Relaxed crystal structures

NbV3O10 (P-4m2), relaxed in r2SCAN+rVV10:
{"group": "P-4m2", "cell": {"a": 6.606, "c": 4.107}, "sites": [["Nb", "1a", 0, 0, 0], ["V", "1b", 0.5, 0.5, 0], ["V", "2g", 0, 0.5, 0.1534], ["O", "2g", 0, 0.5, 0.7662], ["O", "4j", 0.2278, 0, 0.7412], ["O", "4k", 0.2836, 0.5, 0.2303]]}

ScNb2O6 (P21/c), relaxed in r2SCAN+rVV10:
{"group": "P2_1/c", "cell": {"a": 7.866, "b": 4.757, "c": 5.69, "beta": 94}, "sites": [["Sc", "2a", 0, 0, 0], ["Nb", "4e", 0.3273, 0.0053, 0.3435], ["O", "4e", 0.1095, 0.1892, 0.3055], ["O", "4e", 0.2437, 0.706, 0.5555], ["O", "4e", 0.438, 0.1979, 0.6391]]}

ScNb2O6 (P42/mnm), relaxed in r2SCAN+rVV10:
{"group": "P4_2/mnm", "cell": {"a": 4.766, "c": 9.36}, "sites": [["Sc", "2a", 0, 0, 0], ["Nb", "4e", 0, 0, 0.3317], ["O", "4f", 0.311, 0.311, 0], ["O", "8j", 0.3027, 0.3027, 0.325]]}

ZrNb2O6 (P42/mnm), no spin, relaxed in r2SCAN+rVV10:
{"group": "P4_2/mnm", "cell": {"a": 4.916, "c": 9.034}, "sites": [["Zr", "2a", 0, 0, 0], ["Nb", "4e", 0, 0, 0.3471], ["O", "4f", 0.2894, 0.2894, 0], ["O", "8j", 0.2879, 0.2879, 0.3288]]}
